Relaxed point defects in PbTa2N2Cl6 (C2/m)

Each is one defect in a periodic cell, named by the atoms that it adds and removes. Nearby atoms may have rearranged, and its site needn't be the most stable one. Unless it was free, the lattice is the bulk crystal's, which may come from another functional.

Ta in place of one Cl atom (Cl29N10Pb5Ta11, charge -1, atomic moments summing to 0.7 μB), loosely relaxed in r2SCAN+rVV10:
55
Lattice="7.7067 -5.94 -0.1173 -4.2876 -5.94 -7.8195 3.4191 7.92 -7.9368" pbc="T T T"
Ta 2.731 -2.015 -14.813
N 3.146 -0.105 -14.849
Cl 5.319 -2.048 -14.164
Cl 1.303 1.9 -13.618
Pb 4.865 -4.028 -12.181
Cl 2.643 -2.115 -12.224
Pb 4.521 0.169 -12.159
Cl 7.686 -2.364 -11.654
Cl -0.479 -0.021 -11.568
Cl -0.225 -3.855 -11.509
Ta 2.189 2.295 -11.343
Cl 4.382 1.999 -10.026
Cl 4.959 -1.895 -9.741
Cl 4.815 -5.945 -9.521
Cl 1.857 0.374 -9.507
Cl -2.611 -4.073 -9.388
Cl 2.004 3.87 -9.253
Cl 2.171 -8.144 -9.189
Cl 2.184 -3.829 -9.232
Ta 7.289 -1.948 -9.103
Ta 7.85 1.983 -9.124
Ta -0.515 0.013 -9.013
N 7.208 3.827 -8.956
N -0.307 -5.973 -8.913
Ta -0.08 -3.997 -8.904
N 7.048 -3.901 -8.892
N 7.183 0.088 -8.933
N -0.526 -1.958 -8.825
N 7.247 -1.922 -7.179
N -0.483 0.069 -7.058
N 7.526 1.959 -7.081
Ta 6.996 0.096 -6.952
Ta 0.005 -5.987 -6.905
Ta 6.976 -3.93 -6.891
N -0.174 -3.948 -6.845
Ta -0.531 -1.997 -6.847
Cl 4.705 0.2 -6.809
Cl 4.729 3.882 -6.846
Cl 4.902 -8.104 -6.611
Cl 4.702 -3.849 -6.637
Cl 2.293 -6.077 -6.451
Cl 1.906 -1.696 -6.45
Cl 9.521 -0.154 -6.395
Cl 1.763 2.028 -6.284
Cl 7.032 -3.888 -4.357
Cl 6.979 -0.024 -4.402
Cl -0.532 -1.608 -4.252
Pb 1.11 -3.987 -4.173
Pb 2.036 -0.202 -3.871
Pb 1.671 3.722 -3.9
Cl 4.16 -1.978 -3.685
Cl 4.085 -6.026 -3.532
Cl 1.662 -1.951 -1.601
Cl 6.679 -5.965 -1.221
Ta 4.175 -2.004 -1.132

Ta in place of one Cl atom (Cl29N10Pb5Ta11, charge -3, atomic moments summing to 0.7 μB), loosely relaxed in r2SCAN+rVV10:
55
Lattice="7.7067 -5.94 -0.1173 -4.2876 -5.94 -7.8195 3.4191 7.92 -7.9368" pbc="T T T"
Ta 2.705 -2.017 -14.766
N 3.08 -0.061 -14.786
Cl 5.212 -2.002 -14.162
Cl 0.581 1.935 -14.094
Pb 4.924 -3.951 -12.173
Cl 2.581 -2.287 -12.15
Pb 4.23 0.168 -11.91
Ta 1.644 2.003 -11.855
Cl 7.486 -2.11 -11.797
Cl -0.398 0.147 -11.571
Cl -0.204 -4.148 -11.508
Cl 2.056 0.351 -9.792
Cl 5.072 1.935 -9.674
Cl 2.118 3.681 -9.667
Cl 5.035 -2.051 -9.576
Cl 4.896 -6.003 -9.472
Cl -2.606 -3.833 -9.45
Ta 7.4 -2.025 -9.187
Ta 7.592 2.073 -9.249
Cl 2.047 -7.874 -9.055
Cl 2.141 -4.187 -9.103
N 7.437 -3.967 -9.073
N 7.424 0.072 -9.038
Ta -0.521 -0.01 -8.928
N 7.123 3.999 -8.862
N -0.223 -2.02 -8.804
Ta -0.142 -4.035 -8.748
N -0.6 -5.936 -8.575
N 7.542 -1.936 -7.245
N 7.442 1.996 -7.183
Ta 7.131 -3.937 -7.061
Ta 7.22 0.033 -7.089
N -0.315 0.039 -6.941
N -0.142 -3.954 -6.798
Ta -0.529 -1.913 -6.825
Cl 4.925 -0.02 -6.797
Cl 4.873 -7.989 -6.703
Cl 4.866 -3.834 -6.706
Cl 4.684 3.894 -6.734
Cl 9.698 0.068 -6.549
Cl 1.969 1.929 -6.438
Ta -0.449 -5.951 -6.307
Cl 1.95 -1.817 -6.251
Cl 1.992 -6.082 -6.043
Cl 7.254 -3.79 -4.451
Cl 7.247 -0.089 -4.456
Cl -0.675 -1.742 -4.223
Pb 1.923 3.613 -4.212
Pb 0.881 -4.161 -4.026
Pb 1.832 -0.267 -3.821
Cl 4.246 -5.669 -3.684
Cl 4.075 -1.879 -3.562
Cl 1.512 -1.879 -1.504
Cl 6.481 -5.695 -1.332
Ta 4.031 -1.849 -1.004

Ta in place of one N atom (Cl30N9Pb5Ta11, charge +2), loosely relaxed in r2SCAN+rVV10:
55
Lattice="7.7067 -5.94 -0.1173 -4.2876 -5.94 -7.8195 3.4191 7.92 -7.9368" pbc="T T T"
Ta 2.733 -1.954 -14.717
Cl 0.516 2.063 -14.543
Cl 5.341 -1.854 -14.378
Pb 5.081 -3.942 -12.63
Cl 2.881 -1.928 -12.203
Pb 5.185 0.15 -12.157
Cl 2.838 1.971 -12.202
Cl 7.243 -2.126 -11.575
Cl -0.078 -3.961 -11.532
Cl -0.418 0.223 -11.45
Cl 5.006 1.93 -9.584
Cl -2.581 -3.892 -9.519
Cl 4.86 -6.186 -9.447
Cl 4.787 -1.776 -9.442
Cl 2.077 -7.986 -9.222
Cl 2.259 -3.997 -9.162
Cl 1.966 0.242 -9.219
Cl 1.9 3.734 -9.241
Ta 7.361 -1.921 -9.105
Ta 7.505 1.985 -9.056
Ta -0.163 -3.944 -8.988
Ta -0.276 -0.053 -8.986
N 7.174 3.951 -8.866
N -0.426 -5.936 -8.78
N -0.376 -1.957 -8.75
N 7.207 -0.016 -8.839
Ta 5.092 -3.981 -8.676
N 7.348 -2.01 -7.116
N 7.437 1.981 -7.068
N -0.369 -7.911 -7.016
N -0.27 -3.95 -7.036
N -0.334 0.023 -7.003
Ta -0.624 -5.916 -6.798
Ta 6.961 -3.969 -6.782
Ta 7.079 -0.052 -6.838
Ta -0.541 -1.946 -6.714
Cl 4.752 3.954 -6.682
Cl 4.876 -8.003 -6.613
Cl 9.668 -0.104 -6.591
Cl 4.807 0.047 -6.603
Cl 4.584 -3.987 -6.396
Cl 1.898 -5.953 -6.323
Cl 1.85 1.936 -6.347
Cl 1.912 -1.959 -6.241
Cl 7.245 -0.102 -4.362
Cl 7.109 -3.922 -4.315
Pb 1.887 3.776 -4.29
Cl -0.562 -1.944 -4.207
Pb 1.807 -0.056 -3.968
Pb 1.686 -3.96 -3.764
Cl 4.044 -5.942 -3.691
Cl 4.052 -1.985 -3.708
Cl 1.577 -1.945 -1.655
Cl 6.355 -5.926 -1.394
Ta 4.099 -1.974 -1.178

Ta in place of one N atom (Cl30N9Pb5Ta11, charge +4), loosely relaxed in r2SCAN+rVV10:
55
Lattice="7.7067 -5.94 -0.1173 -4.2876 -5.94 -7.8195 3.4191 7.92 -7.9368" pbc="T T T"
N 2.92 0.016 -14.916
Ta 2.768 -1.99 -14.694
Cl 0.42 2.177 -14.623
Cl 5.269 -1.845 -14.368
Pb 5.175 -3.97 -12.568
Cl 2.875 -2.002 -12.17
Cl 2.713 2.151 -12.201
Pb 5.053 0.132 -12.052
Cl 7.181 -1.946 -11.552
Cl 0.014 0.358 -11.634
Cl 0.237 -4.076 -11.493
Cl 5.119 -6.147 -9.949
Cl -2.416 -3.724 -9.696
Cl 4.93 1.997 -9.568
Cl 4.763 -2.219 -9.32
Cl 2.011 -7.927 -9.171
Ta -0.034 -0.097 -9.232
Cl 1.787 3.537 -9.195
Ta -0.067 -4.031 -9.051
Ta 7.282 -1.998 -9.058
Cl 2.207 0.16 -9.14
Ta 7.423 1.917 -9.082
Cl 2.301 -4.222 -8.98
N -0.182 -1.93 -8.794
N 7.077 -0.074 -8.825
N 7.172 3.934 -8.831
N -0.473 -5.921 -8.743
Ta 5.311 -4.359 -8.425
N 7.018 -5.425 -7.612
N 7.363 1.942 -7.078
N -0.381 -3.894 -7.039
N 7.374 -2.017 -7.043
Cl 4.838 -7.736 -6.906
Ta -0.732 -5.95 -6.757
Ta -0.57 -2.037 -6.818
Ta 7.002 -0.019 -6.787
Cl 9.657 -0.06 -6.654
Cl 4.703 3.874 -6.69
Cl 4.741 -0.046 -6.603
Ta 7.119 -3.803 -6.414
Cl 1.766 -1.693 -6.28
Cl 1.779 -5.95 -6.246
Cl 4.666 -3.76 -6.24
Cl 1.812 1.746 -6.179
Pb 2.748 3.886 -4.565
Cl 7.232 -0.06 -4.394
Cl -0.733 -1.803 -4.343
Cl 7.012 -4.032 -4.088
Pb 1.641 -4.016 -3.79
Cl 3.939 -5.946 -3.687
Pb 1.577 -0.111 -3.682
Cl 3.954 -1.936 -3.644
Cl 1.478 -2.029 -1.576
Cl 6.266 -6.001 -1.407
Ta 4.044 -2.006 -1.17

Ta in place of one N atom (Cl30N9Pb5Ta11, charge -2), loosely relaxed in r2SCAN+rVV10:
55
Lattice="7.7067 -5.94 -0.1173 -4.2876 -5.94 -7.8195 3.4191 7.92 -7.9368" pbc="T T T"
Ta 2.889 -2.009 -14.719
Cl 0.505 2.028 -14.495
Cl 5.39 -1.825 -14.34
Cl 3.007 -1.883 -12.162
Pb 5.186 0.067 -12.179
Cl 2.849 2.006 -12.205
Cl 3.147 -5.722 -12.147
Pb 5.757 -4.035 -11.964
Cl 7.391 -1.757 -11.555
Cl -0.181 -4.096 -11.526
Cl -0.465 -0.37 -11.538
Cl 5.02 1.988 -9.594
Cl -2.673 -3.918 -9.518
Cl 1.752 0.316 -9.355
Cl 2.032 -7.948 -9.307
Cl 4.772 -1.582 -9.287
Cl 4.72 -6.253 -9.245
Cl 2.168 -3.908 -9.246
Cl 1.872 3.641 -9.187
Ta 7.535 1.922 -9.06
Ta -0.225 -3.896 -9.005
Ta 7.311 -2.029 -8.972
Ta -0.516 0.062 -9.002
Ta 5.156 -3.897 -8.933
N 7.216 -0.008 -8.887
N 7.212 3.956 -8.874
N -0.527 -5.936 -8.798
N -0.503 -1.968 -8.785
N 7.552 2.013 -7.078
N -0.309 -7.892 -7.017
N -0.236 -3.969 -7.041
Ta 6.872 -3.962 -6.899
N -0.414 0.014 -6.946
Ta 7.244 -0.037 -6.901
Ta -0.621 -5.905 -6.84
N 7.384 -2.017 -6.845
Ta -0.564 -1.911 -6.804
Cl 9.752 -0.127 -6.663
Cl 4.86 -8.075 -6.557
Cl 4.89 3.869 -6.6
Cl 4.493 -3.984 -6.536
Cl 4.962 0.156 -6.514
Cl 1.902 -5.949 -6.352
Cl 1.865 1.793 -6.352
Cl 1.897 -1.886 -6.327
Pb 9.132 -2.069 -4.678
Cl 7.008 -4.08 -4.331
Cl -0.517 -2.073 -4.215
Pb 1.727 0.067 -3.998
Pb 1.731 -3.948 -3.843
Cl 4.057 -5.871 -3.715
Cl 3.987 -1.957 -3.737
Cl 1.548 -2.035 -1.626
Cl 6.402 -5.958 -1.441
Ta 4.046 -1.99 -1.157

Ta in place of one N atom (Cl30N9Pb5Ta11, charge -4), loosely relaxed in r2SCAN+rVV10:
55
Lattice="7.7067 -5.94 -0.1173 -4.2876 -5.94 -7.8195 3.4191 7.92 -7.9368" pbc="T T T"
Ta 2.875 -2.013 -14.766
Cl 0.474 2.046 -14.492
Cl 5.387 -1.776 -14.428
Cl 3.127 -5.819 -12.181
Cl 3.007 -1.933 -12.192
Pb 5.168 -0.014 -12.197
Cl 2.825 1.968 -12.2
Pb 5.599 -3.991 -11.88
Cl 7.371 -1.755 -11.593
Cl -0.203 -4.053 -11.503
Cl -0.396 -0.276 -11.514
Cl 4.992 1.996 -9.585
Cl -2.689 -3.924 -9.493
Cl 4.783 -1.613 -9.352
Cl 1.996 -7.885 -9.334
Cl 4.787 -6.277 -9.341
Cl 1.859 0.296 -9.284
Cl 2.164 -3.951 -9.23
Cl 1.874 3.606 -9.248
Ta 7.504 1.89 -9.067
Ta -0.212 -3.867 -8.954
Ta 7.295 -2.084 -8.984
Ta 5.152 -3.944 -8.929
N 7.205 -0.037 -8.936
Ta -0.439 0.102 -8.903
N -0.577 -5.924 -8.812
N -0.511 -1.941 -8.818
N 7.533 2.004 -7.083
N -0.328 -7.896 -7.009
N -0.235 -3.982 -6.952
Ta 7.282 -0.07 -6.956
Ta 6.894 -3.962 -6.869
N 7.371 -2.028 -6.871
Ta -0.66 -5.9 -6.848
Ta -0.485 -1.907 -6.843
N -0.375 0.034 -6.833
Cl 9.757 -0.169 -6.693
Cl 4.913 -8.04 -6.57
Cl 4.876 3.874 -6.609
Cl 4.504 -3.975 -6.511
Cl 4.979 0.14 -6.539
Cl 1.952 -1.892 -6.354
Cl 1.886 -5.964 -6.333
Cl 1.924 1.86 -6.3
Pb 9.296 -2.017 -4.549
Cl 7.068 -4.014 -4.289
Cl -0.475 -2.033 -4.202
Pb 1.686 0.108 -4.028
Pb 1.646 -3.992 -3.853
Cl 4.015 -5.875 -3.716
Cl 3.927 -1.973 -3.732
Cl 1.512 -2.036 -1.605
Cl 6.375 -5.952 -1.466
Ta 4.005 -1.969 -1.166
N 3.767 -3.959 -0.97

Ta in place of one N atom (Cl30N9Pb5Ta11, charge +3, atomic moments summing to 0.7 μB), loosely relaxed in r2SCAN+rVV10:
55
Lattice="7.7067 -5.94 -0.1173 -4.2876 -5.94 -7.8195 3.4191 7.92 -7.9368" pbc="T T T"
N 2.94 0.016 -14.925
Ta 2.788 -2.019 -14.71
Cl 0.437 2.176 -14.62
Cl 5.297 -1.8 -14.383
Pb 5.148 -3.974 -12.635
Cl 2.912 -1.963 -12.167
Cl 2.719 2.174 -12.21
Pb 5.101 0.096 -12.02
Cl 0.024 0.356 -11.677
Cl 0.234 -4.02 -11.491
Cl 7.118 -1.938 -11.529
Cl 5.147 -6.117 -9.981
Cl -2.428 -3.717 -9.691
Cl 4.928 1.999 -9.55
Ta -0.02 -0.11 -9.28
Cl 2.012 -7.918 -9.204
Cl 4.704 -2.148 -9.235
Cl 2.232 0.091 -9.196
Cl 1.703 3.403 -9.194
Ta -0.066 -4.042 -9.061
Ta 7.443 1.864 -9.057
Cl 2.298 -4.241 -8.992
Ta 7.209 -2.064 -8.992
N 7.063 -0.073 -8.864
N -0.482 -5.919 -8.753
N -0.182 -1.935 -8.787
N 7.167 3.933 -8.848
Ta 5.313 -4.319 -8.443
N 7.093 -5.314 -7.718
N -0.362 -3.905 -7.041
N 7.385 -2.003 -6.951
N 7.434 1.956 -7.038
Cl 4.879 -7.659 -6.905
Ta -0.711 -5.972 -6.764
Ta -0.534 -2.061 -6.824
Ta 6.994 -0.034 -6.828
Cl 9.684 -0.1 -6.698
Cl 4.728 3.858 -6.666
Cl 4.737 0.016 -6.58
Ta 7.072 -3.786 -6.401
Cl 1.771 -1.664 -6.29
Cl 1.787 -5.957 -6.243
Cl 4.622 -3.737 -6.247
Cl 1.793 1.727 -6.119
Pb 2.671 3.903 -4.586
Cl 7.262 0 -4.401
Cl -0.717 -1.871 -4.329
Cl 6.965 -4.111 -4.066
Cl 3.947 -5.914 -3.673
Pb 1.647 -4.043 -3.741
Cl 3.926 -1.895 -3.647
Pb 1.52 -0.108 -3.649
Cl 1.467 -2.043 -1.547
Cl 6.291 -6.025 -1.403
Ta 4.041 -2.029 -1.171

Ta in place of one N atom (Cl30N9Pb5Ta11, charge +1, atomic moments summing to 0.7 μB), loosely relaxed in r2SCAN+rVV10:
55
Lattice="7.7067 -5.94 -0.1173 -4.2876 -5.94 -7.8195 3.4191 7.92 -7.9368" pbc="T T T"
Ta 2.793 -1.976 -14.74
Cl 0.513 2.044 -14.532
Cl 5.393 -1.767 -14.435
Pb 5.196 -3.952 -12.782
Cl 2.99 -1.951 -12.195
Cl 2.832 2 -12.203
Pb 5.194 0.122 -12.124
Cl 7.156 -2.002 -11.559
Cl -0.107 -3.944 -11.521
Cl -0.397 0.162 -11.474
Cl 5.018 1.946 -9.573
Cl 4.87 -6.179 -9.459
Cl -2.609 -3.894 -9.499
Cl 2.064 -7.932 -9.267
Cl 4.712 -1.718 -9.306
Cl 1.792 3.603 -9.265
Cl 2.232 -4.006 -9.17
Cl 1.97 0.212 -9.226
Ta -0.193 -3.94 -8.987
Ta 7.254 -2.046 -9.034
Ta -0.279 -0.034 -8.983
Ta 7.541 1.911 -9.045
N 7.199 3.94 -8.875
N -0.452 -5.935 -8.784
N -0.394 -1.949 -8.758
N 7.207 -0.036 -8.848
Ta 5.048 -3.968 -8.691
N -0.354 -7.907 -7.022
N -0.278 -3.948 -7.038
N 7.295 -2.007 -6.981
N -0.34 0.021 -7.01
N 7.551 1.995 -7.049
Ta 7.098 -0.067 -6.865
Ta -0.613 -5.924 -6.806
Ta 6.928 -3.957 -6.795
Ta -0.535 -1.934 -6.728
Cl 9.709 -0.212 -6.661
Cl 4.878 -7.981 -6.608
Cl 4.835 0.146 -6.56
Cl 4.814 3.905 -6.647
Cl 4.55 -3.943 -6.39
Cl 1.892 -5.946 -6.323
Cl 1.91 -1.94 -6.256
Cl 1.846 1.912 -6.326
Cl 7.332 0.023 -4.355
Cl 7.107 -3.946 -4.296
Pb 1.804 3.807 -4.324
Cl -0.552 -1.961 -4.211
Pb 1.776 -0.026 -3.978
Pb 1.707 -3.986 -3.752
Cl 4.051 -5.908 -3.688
Cl 4.031 -1.954 -3.716
Cl 1.568 -1.973 -1.643
Cl 6.391 -5.973 -1.417
Ta 4.082 -1.989 -1.183

Ta in place of one N atom (Cl30N9Pb5Ta11, charge +5, atomic moments summing to 0.7 μB), loosely relaxed in r2SCAN+rVV10:
55
Lattice="7.7067 -5.94 -0.1173 -4.2876 -5.94 -7.8195 3.4191 7.92 -7.9368" pbc="T T T"
N 2.913 0.002 -14.874
Ta 2.767 -1.979 -14.661
Cl 0.413 2.158 -14.57
Cl 5.228 -1.887 -14.289
Pb 5.086 -4.013 -12.457
Cl 2.803 -2.051 -12.155
Cl 2.716 2.169 -12.131
Pb 4.941 0.181 -11.884
Cl 7.256 -1.873 -11.658
Cl -0.008 0.478 -11.675
Cl 0.229 -4.129 -11.413
Cl 5.161 -6.328 -10.068
Cl -2.429 -3.738 -9.591
Cl 4.973 2.048 -9.571
Cl 5.183 -2.913 -9.486
Ta -0.057 -0.194 -9.361
Cl 2.204 0.029 -9.275
Ta 7.475 -1.793 -9.242
Cl 1.98 3.72 -9.175
Cl 2.041 -7.925 -9.119
Ta 7.539 2.043 -9.129
Ta -0.054 -4.049 -9.017
N 7.221 0.008 -8.967
Cl 2.322 -4.253 -8.909
N 7.202 3.98 -8.825
N -0.48 -5.912 -8.657
N -0.171 -1.974 -8.679
N 7.134 -5.088 -7.967
Ta 5.045 -4.953 -8.014
N 7.14 -2.056 -7.311
N 7.305 1.927 -7.133
Cl 4.932 -7.204 -6.898
N -0.335 -3.937 -6.929
Ta 6.933 -0.009 -6.859
Cl 4.683 0.054 -6.797
Ta -0.748 -5.989 -6.676
Ta -0.418 -2.117 -6.716
Cl 4.699 3.858 -6.719
Cl 9.58 -0.082 -6.643
Ta 6.927 -3.774 -6.477
Cl 1.809 -1.629 -6.271
Cl 1.775 -6.021 -6.152
Cl 4.476 -3.551 -6.196
Cl 1.691 1.791 -6.185
Pb 2.73 3.863 -4.684
Cl 7.109 -0.283 -4.524
Cl -0.752 -1.904 -4.294
Cl 6.925 -4.128 -4.137
Cl 3.993 -5.944 -3.673
Pb 1.679 -3.959 -3.725
Cl 3.961 -1.805 -3.587
Pb 1.482 0.013 -3.581
Cl 1.492 -2.007 -1.539
Cl 6.38 -5.88 -1.337
Ta 4.072 -1.967 -1.156

Ta in place of one N atom (Cl30N9Pb5Ta11, charge -1, atomic moments summing to 0.8 μB), loosely relaxed in r2SCAN+rVV10:
55
Lattice="7.7067 -5.94 -0.1173 -4.2876 -5.94 -7.8195 3.4191 7.92 -7.9368" pbc="T T T"
Ta 2.877 -2.008 -14.722
Cl 0.506 2.022 -14.508
Cl 5.377 -1.849 -14.354
Cl 3.001 -1.933 -12.173
Pb 5.168 0.095 -12.212
Cl 2.856 1.994 -12.209
Cl 3.099 -5.814 -12.149
Pb 5.608 -3.974 -11.994
Cl 7.367 -1.788 -11.586
Cl -0.176 -4.062 -11.525
Cl -0.428 -0.248 -11.523
Cl 5.029 1.963 -9.595
Cl -2.659 -3.91 -9.506
Cl 2.046 -7.958 -9.287
Cl 4.758 -6.256 -9.302
Cl 4.766 -1.607 -9.308
Cl 1.809 0.315 -9.301
Cl 2.184 -3.928 -9.231
Cl 1.866 3.636 -9.214
Ta 7.52 1.928 -9.08
Ta -0.218 -3.892 -8.994
Ta 7.309 -2.037 -9.037
Ta -0.451 0.06 -8.968
Ta 5.103 -3.928 -8.889
N 7.242 -0.032 -8.856
N -0.504 -5.933 -8.799
N -0.468 -1.951 -8.772
N 7.511 1.991 -7.112
N -0.32 -7.904 -7.022
N -0.254 -3.965 -7.036
N 7.38 -2.016 -6.969
Ta 6.871 -3.967 -6.872
Ta 7.204 -0.051 -6.877
N -0.404 0.018 -6.934
Ta -0.627 -5.911 -6.841
Ta -0.564 -1.917 -6.778
Cl 4.854 -8.051 -6.577
Cl 9.72 -0.129 -6.623
Cl 4.88 3.885 -6.616
Cl 4.495 -3.957 -6.501
Cl 4.926 0.127 -6.518
Cl 1.901 -5.945 -6.368
Cl 1.894 -1.898 -6.3
Cl 1.853 1.836 -6.33
Pb 9.295 -2.069 -4.583
Cl 7.023 -3.999 -4.333
Cl -0.535 -2.073 -4.21
Pb 1.744 0.062 -3.977
Pb 1.721 -3.931 -3.853
Cl 4.054 -5.902 -3.725
Cl 4 -1.944 -3.731
Cl 1.559 -2.033 -1.636
Cl 6.386 -5.961 -1.44
Ta 4.062 -1.988 -1.166
N 3.807 -3.971 -0.943

Ta in place of one N atom (Cl30N9Pb5Ta11, charge -3, atomic moments summing to 0.6 μB), loosely relaxed in r2SCAN+rVV10:
55
Lattice="7.7067 -5.94 -0.1173 -4.2876 -5.94 -7.8195 3.4191 7.92 -7.9368" pbc="T T T"
Ta 2.879 -2.011 -14.747
Cl 0.509 2.034 -14.502
Cl 5.385 -1.823 -14.362
Cl 3.115 -5.774 -12.153
Cl 2.992 -1.852 -12.178
Pb 5.209 0.045 -12.194
Cl 2.87 1.989 -12.213
Pb 5.607 -4.001 -11.912
Cl 7.373 -1.812 -11.552
Cl -0.152 -4.112 -11.52
Cl -0.515 -0.303 -11.503
Cl 5.017 1.983 -9.597
Cl -2.658 -3.915 -9.519
Cl 2.033 -7.962 -9.319
Cl 4.78 -1.585 -9.341
Cl 1.756 0.313 -9.343
Cl 4.71 -6.273 -9.239
Cl 2.2 -3.904 -9.241
Cl 1.87 3.637 -9.194
Ta 7.521 1.897 -9.058
Ta -0.21 -3.856 -8.998
Ta 5.062 -3.924 -8.917
Ta 7.295 -2.065 -8.94
N 7.222 -0.036 -8.921
Ta -0.532 0.134 -8.923
N -0.518 -5.934 -8.812
N -0.486 -1.943 -8.798
N 7.535 2.015 -7.064
N -0.301 -7.893 -7.028
N -0.216 -3.981 -7.034
Ta -0.623 -5.902 -6.863
Ta 6.91 -3.955 -6.873
Ta 7.259 -0.038 -6.929
N 7.415 -2.013 -6.814
Ta -0.529 -1.902 -6.823
N -0.466 0.02 -6.845
Cl 9.763 -0.095 -6.686
Cl 4.887 -8.118 -6.561
Cl 4.876 3.884 -6.609
Cl 4.516 -3.948 -6.51
Cl 4.964 0.149 -6.549
Cl 1.919 -5.955 -6.363
Cl 1.916 -1.869 -6.343
Cl 1.89 1.767 -6.35
Pb 9.154 -2.05 -4.732
Cl 7.052 -4.079 -4.297
Cl -0.487 -2.092 -4.207
Pb 1.725 0.09 -3.986
Pb 1.721 -3.957 -3.855
Cl 4.06 -5.879 -3.717
Cl 3.983 -1.961 -3.747
Cl 1.547 -2.036 -1.627
Cl 6.392 -5.957 -1.439
Ta 4.045 -1.986 -1.165
N 3.784 -3.965 -0.955

Ta in place of one Pb atom (Cl30N10Pb4Ta11, charge +3), loosely relaxed in r2SCAN+rVV10:
55
Lattice="7.7067 -5.94 -0.1173 -4.2876 -5.94 -7.8195 3.4191 7.92 -7.9368" pbc="T T T"
N 2.943 -0.063 -14.915
Cl 0.535 1.998 -14.555
Cl 5.566 -2.22 -13.971
Ta 4.184 -3.942 -13.322
Cl 2.772 -2.261 -12.25
Cl 2.716 2.013 -12.151
Pb 5.076 0.013 -11.659
Cl 7.59 -1.554 -11.56
Cl -0.174 -4.013 -11.522
Pb -2.301 -2.001 -11.495
Cl 0.005 -0.333 -11.534
Cl 5.142 -5.809 -9.77
Cl 5.031 -2.093 -9.724
Cl 4.978 1.99 -9.667
Cl -2.636 -4.025 -9.486
Ta 7.523 1.988 -9.308
Ta 7.473 -2.018 -9.202
Cl 2.147 0.046 -9.188
Cl 2.099 -8.064 -9.085
Cl 2.157 -3.995 -9.15
Ta -0.142 0.016 -9.071
Cl 2.049 4.066 -9.11
Ta -0.106 -3.97 -8.977
N 7.336 -3.931 -8.863
N 7.115 3.89 -8.853
N -0.446 -2.001 -8.788
N 7.124 0.099 -8.816
N -0.361 -5.99 -8.709
N 7.195 -1.953 -7.119
N -0.323 -0.004 -7.057
N -0.325 -3.968 -6.998
Ta 6.721 -0.159 -6.969
N 7.442 2.014 -6.998
Ta 6.664 4.102 -7.009
Ta 7.066 -4.023 -6.859
Cl 4.435 4.024 -6.856
Cl 4.779 -7.875 -6.768
Ta -0.662 -1.959 -6.819
Cl 4.494 -0.054 -6.796
Ta -0.609 -5.905 -6.71
Cl 4.788 -4.037 -6.734
Cl 1.85 -1.991 -6.258
Cl 1.831 -6.059 -6.169
Cl 9.736 0.189 -6.227
Cl 1.815 2.078 -6.241
Cl 7.056 -4.056 -4.357
Cl 7.083 0.298 -4.407
Cl -0.637 -1.947 -4.256
Pb 1.529 -3.832 -4.06
Pb 1.639 0.08 -4.049
Cl 4.147 -5.948 -3.699
Cl 4.161 -2.081 -3.667
Cl 1.621 -1.908 -1.752
Cl 6.367 -5.926 -1.305
Ta 4.116 -1.95 -1.244

Ta in place of one Pb atom (Cl30N10Pb4Ta11, charge +2, atomic moments summing to 0.7 μB), loosely relaxed in r2SCAN+rVV10:
55
Lattice="7.7067 -5.94 -0.1173 -4.2876 -5.94 -7.8195 3.4191 7.92 -7.9368" pbc="T T T"
N 3.058 -0.103 -14.949
Cl 0.577 1.881 -14.547
Cl 5.749 -2.35 -13.772
Ta 3.985 -3.682 -13.248
Cl 2.74 -5.455 -12.168
Cl 2.608 -2.035 -12.23
Cl 2.78 1.987 -12.171
Pb 5.245 0.035 -11.748
Cl -0.213 -3.935 -11.524
Pb -2.383 -1.96 -11.512
Cl 7.733 -1.465 -11.531
Cl -0.142 -0.219 -11.542
Cl 5.102 -2.131 -9.841
Cl 5.08 -5.922 -9.655
Cl 4.949 1.882 -9.619
Cl -2.646 -4.031 -9.491
Cl 2.142 -3.991 -9.156
Ta 7.514 -2.045 -9.203
Cl 2.116 -0.031 -9.202
Ta 7.46 2.012 -9.205
Cl 2.108 -8.098 -9.142
Ta -0.173 -0.022 -9.059
Cl 2.096 3.922 -9.111
Ta -0.122 -4 -8.974
N 6.977 3.939 -8.95
N 7.309 -3.968 -8.883
N -0.449 -2.027 -8.776
N 7.173 0.052 -8.836
N -0.371 -6.005 -8.733
N 7.31 -2 -7.14
N 7.314 2.09 -7.062
Ta 6.595 4.085 -7.05
N -0.328 -4.004 -6.999
Ta 6.921 -0.169 -6.964
N -0.323 -0.034 -7.049
Ta 7.088 -4.042 -6.88
Ta -0.637 -2.002 -6.81
Cl 4.366 4.123 -6.784
Cl 4.797 -7.922 -6.74
Ta -0.564 -5.971 -6.736
Cl 4.81 -3.998 -6.741
Cl 4.669 -0.091 -6.724
Cl 1.873 -2.035 -6.267
Cl 9.428 0.227 -6.302
Cl 1.841 2.004 -6.266
Cl 1.886 -6.022 -6.234
Cl 7.079 -4.074 -4.371
Cl -0.587 -1.927 -4.257
Pb 1.688 0.066 -4.075
Pb 1.575 -3.839 -4.011
Cl 4.101 -5.914 -3.667
Cl 4.147 -2.071 -3.704
Cl 1.6 -1.847 -1.77
Cl 6.306 -5.831 -1.277
Ta 4.124 -1.993 -1.245
